Relaxed structures: Cmc21 Cs2S3(110) on P42/mnm SnO2(110)

2 cells of Cs2S3(110) on 5 of SnO2(110), with [1-10] along [1-10]; the film is strained by +0.5% and +0.3% in the plane and −0.2% along its normal. The learned potential PET-MAD placed the film on the substrate, for up to three pairs of terminations. DFT then relaxed up to 6 Å on each side of the interface, with the rest of the substrate held and the rest of the film rigid, and the same atoms of each slab alone.

The interface (24 Cs, 120 O, 36 S and 60 Sn atoms), relaxed in r2SCAN+rVV10:
240
Lattice="0 6.7203 0 -16.0241 0 0 0 0 51.84" pbc="T T F"
O -12.82 0 6.65
O -9.616 0 6.65
O -6.411 0 6.65
O -3.206 0 6.65
O -0.001 0 6.65
O -14.422 2.111 7.824
O -11.217 2.111 7.824
O -8.012 2.111 7.824
O -4.807 2.111 7.824
O -1.602 2.111 7.824
O -14.422 4.6 7.821
O -11.218 4.6 7.821
O -8.013 4.6 7.821
O -4.808 4.6 7.821
O -1.603 4.6 7.821
Sn -14.422 6.716 7.816
Sn -11.217 6.716 7.816
Sn -8.012 6.716 7.816
Sn -4.808 6.716 7.816
Sn -1.603 6.716 7.816
Sn -12.82 3.356 8.086
Sn -9.616 3.356 8.086
Sn -6.411 3.356 8.086
Sn -3.206 3.356 8.086
Sn -0.001 3.356 8.086
O -12.818 6.716 9.263
O -9.613 6.716 9.263
O -6.408 6.716 9.263
O -3.203 6.716 9.263
O 0.001 6.716 9.263
O -12.82 3.359 10.079
O -9.615 3.359 10.079
O -6.41 3.359 10.079
O -3.205 3.359 10.079
O -0.001 3.359 10.079
Sn -12.819 6.718 11.31
Sn -9.615 6.718 11.31
Sn -6.41 6.718 11.31
Sn -3.205 6.718 11.31
Sn 0 6.718 11.31
O -14.422 1.313 11.357
O -11.217 1.313 11.357
O -8.012 1.313 11.357
O -4.807 1.313 11.357
O -1.602 1.313 11.357
Sn -14.422 3.358 11.399
Sn -11.217 3.358 11.399
Sn -8.012 3.358 11.399
Sn -4.808 3.358 11.399
Sn -1.603 3.358 11.399
O -14.422 5.403 11.358
O -11.217 5.403 11.358
O -8.012 5.403 11.358
O -4.807 5.403 11.358
O -1.603 5.403 11.358
O -12.819 3.36 12.656
O -9.614 3.36 12.656
O -6.41 3.36 12.656
O -3.205 3.36 12.656
O 0 3.36 12.656
O -12.819 0 13.404
O -9.614 0 13.404
O -6.41 0 13.404
O -3.205 0 13.404
O 0 0 13.404
Sn -14.422 0 14.71
Sn -11.217 0 14.71
Sn -8.012 0 14.71
Sn -4.807 0 14.71
Sn -1.602 0 14.71
O -14.422 2.054 14.71
O -11.217 2.054 14.71
O -8.012 2.054 14.71
O -4.807 2.054 14.71
O -1.602 2.054 14.71
Sn -12.819 3.36 14.71
Sn -9.614 3.36 14.71
Sn -6.41 3.36 14.71
Sn -3.205 3.36 14.71
Sn 0 3.36 14.71
O -14.422 4.666 14.71
O -11.217 4.666 14.71
O -8.012 4.666 14.71
O -4.807 4.666 14.71
O -1.602 4.666 14.71
O -12.819 0 16.016
O -9.614 0 16.016
O -6.41 0 16.016
O -3.205 0 16.016
O 0 0 16.016
O -12.819 3.36 16.764
O -9.614 3.36 16.764
O -6.41 3.36 16.764
O -3.205 3.36 16.764
O 0 3.36 16.764
Sn -12.819 0 18.07
Sn -9.614 0 18.07
Sn -6.41 0 18.07
Sn -3.205 0 18.07
Sn 0 0 18.07
O -14.422 1.306 18.07
O -11.217 1.306 18.07
O -8.012 1.306 18.07
O -4.807 1.306 18.07
O -1.602 1.306 18.07
Sn -14.422 3.36 18.07
Sn -11.217 3.36 18.07
Sn -8.012 3.36 18.07
Sn -4.807 3.36 18.07
Sn -1.602 3.36 18.07
O -14.422 5.414 18.07
O -11.217 5.414 18.07
O -8.012 5.414 18.07
O -4.807 5.414 18.07
O -1.602 5.414 18.07
O -12.819 3.36 19.376
O -9.614 3.36 19.376
O -6.41 3.36 19.376
O -3.205 3.36 19.376
O 0 3.36 19.376
O -12.819 0 20.124
O -9.614 0 20.124
O -6.41 0 20.124
O -3.205 0 20.124
O 0 0 20.124
Sn -14.421 0.01 21.336
Sn -11.197 0.004 21.426
Sn -8.027 0.007 21.403
Sn -4.789 0.009 21.41
Sn -1.627 0.008 21.428
O -11.217 2.048 21.402
O -14.424 2.056 21.384
O -8.011 2.053 21.411
O -4.803 2.052 21.397
O -1.603 2.054 21.421
Sn -16.019 3.361 21.434
Sn -12.82 3.353 21.444
Sn -9.615 3.359 21.447
Sn -6.404 3.356 21.446
O -11.225 4.678 21.447
O -4.808 4.681 21.447
Sn -3.209 3.362 21.456
O -14.416 4.681 21.456
O -8.008 4.676 21.462
O -1.6 4.68 21.458
O -15.994 0.046 22.673
O -6.409 0.048 22.68
O -12.854 0.074 22.674
O -9.604 0.039 22.791
O -3.213 0.044 22.807
O -15.99 3.295 23.479
O -12.835 3.256 23.496
O -9.624 3.294 23.479
O -6.38 3.273 23.5
O -3.223 3.309 23.499
Sn -12.821 0.03 24.64
O -11.293 5.424 24.647
Sn -16.015 6.701 24.633
Sn -6.409 6.707 24.64
O -1.566 5.436 24.727
Sn -7.995 3.339 24.815
Sn -1.59 3.366 24.817
O -7.968 5.424 24.833
Sn -14.401 3.357 24.884
Sn -11.239 3.36 24.904
O -4.847 5.422 24.864
O -14.4 5.478 24.919
Sn -9.64 6.649 24.887
Sn -3.197 6.7 24.925
O -7.993 1.227 25.044
O -4.846 1.234 25.032
O -14.435 1.252 25.047
O -11.255 1.252 25.015
O -1.519 1.258 25.01
Sn -4.804 3.333 24.966
O -9.596 3.405 26.038
O -3.143 3.291 26.098
O -6.449 3.394 26.145
O -16.004 3.534 26.07
O -12.834 3.456 26.137
S -9.967 5.826 27.448
S -2.894 5.903 27.483
Cs -8.453 2.086 28.143
Cs -1.017 2.108 28.126
Cs -14.305 5.026 28.406
Cs -6.424 5.225 28.671
S -11.133 0.238 28.781
S -3.58 0.326 29.119
S -14.023 1.859 29.84
S -5.863 2.077 30.061
S -10.066 0.344 30.55
Cs -11.01 3.736 30.504
S -2.132 0.317 30.592
Cs -3.007 3.805 30.743
S -15.218 2.749 31.286
S -7.164 2.914 31.451
S -14.109 4.242 32.221
S -6.088 4.418 32.398
Cs -12.777 0.837 32.808
Cs -4.765 0.837 32.808
Cs -8.76 6.313 33.657
Cs -0.748 6.313 33.657
S -10.043 2.932 33.958
S -2.031 2.932 33.958
S -11.213 4.281 35.046
S -3.201 4.281 35.046
Cs -14.971 3.303 35.706
Cs -6.959 3.303 35.706
S -14.027 6.618 36.048
S -6.015 6.618 36.048
S -10.065 4.879 36.678
S -2.053 4.879 36.678
Cs -10.976 1.495 37.008
Cs -2.964 1.495 37.008
S -15.213 0.531 37.645
S -7.201 0.531 37.645
S -14.08 1.88 38.757
S -6.068 1.88 38.757
Cs -12.777 5.26 39.078
Cs -4.765 5.26 39.078
Cs -8.76 4.015 39.927
Cs -0.748 4.015 39.927
S -10.043 0.634 40.228
S -2.031 0.634 40.228
S -11.223 1.982 41.31
S -3.211 1.982 41.31
Cs -14.965 1.128 42.062
Cs -6.953 1.128 42.062
S -13.984 4.476 42.225
S -5.972 4.476 42.225
S -10.094 2.613 42.951
S -2.082 2.613 42.951
Cs -10.816 5.968 43.336
Cs -2.804 5.968 43.336
S -15.102 5.025 43.898
S -7.09 5.025 43.898
S -13.912 6.176 45.142
S -5.9 6.176 45.142
Cs -12.935 2.831 45.177
Cs -4.923 2.831 45.177

The strained slab of Cmc21 Cs2S3(110) alone (24 Cs and 36 S atoms), relaxed in r2SCAN+rVV10:
60
Lattice="0 6.7203 0 -16.0241 0 0 0 0 30.72" pbc="T T F"
Cs -8.925 1.969 6.591
Cs -0.912 1.97 6.591
S -9.926 5.332 6.603
S -1.914 5.334 6.603
S -11.105 6.511 7.837
S -3.093 6.513 7.837
Cs -6.799 5.549 8.359
Cs -14.812 5.551 8.361
S -14.084 2.176 8.766
S -6.072 2.175 8.766
S -9.973 0.324 9.507
S -1.962 0.326 9.508
Cs -10.958 3.686 9.674
Cs -2.947 3.687 9.674
S -15.235 2.83 10.381
S -7.223 2.83 10.381
S -14.058 4.187 11.455
S -6.047 4.187 11.454
Cs -12.78 0.817 11.805
Cs -4.768 0.817 11.805
Cs -8.763 6.293 12.654
Cs -0.75 6.293 12.654
S -10.045 2.912 12.955
S -2.033 2.912 12.955
S -11.215 4.261 14.043
S -3.203 4.261 14.043
Cs -14.974 3.283 14.702
Cs -6.962 3.283 14.702
S -14.029 6.598 15.044
S -6.017 6.598 15.044
S -10.068 4.859 15.674
S -2.056 4.859 15.674
Cs -10.979 1.475 16.004
Cs -2.967 1.475 16.004
S -15.216 0.511 16.642
S -7.203 0.511 16.642
S -14.083 1.86 17.754
S -6.071 1.86 17.754
Cs -12.78 5.24 18.075
Cs -4.768 5.24 18.075
Cs -8.763 3.995 18.924
Cs -0.75 3.995 18.924
S -10.045 0.614 19.225
S -2.033 0.614 19.225
S -11.225 1.962 20.307
S -3.213 1.962 20.307
Cs -14.967 1.108 21.059
Cs -6.955 1.108 21.059
S -13.986 4.456 21.222
S -5.974 4.456 21.222
S -10.096 2.593 21.948
S -2.084 2.593 21.948
Cs -10.818 5.948 22.333
Cs -2.806 5.948 22.333
S -15.104 5.005 22.895
S -7.092 5.005 22.895
S -13.914 6.156 24.139
S -5.902 6.156 24.139
Cs -12.937 2.811 24.173
Cs -4.925 2.811 24.173
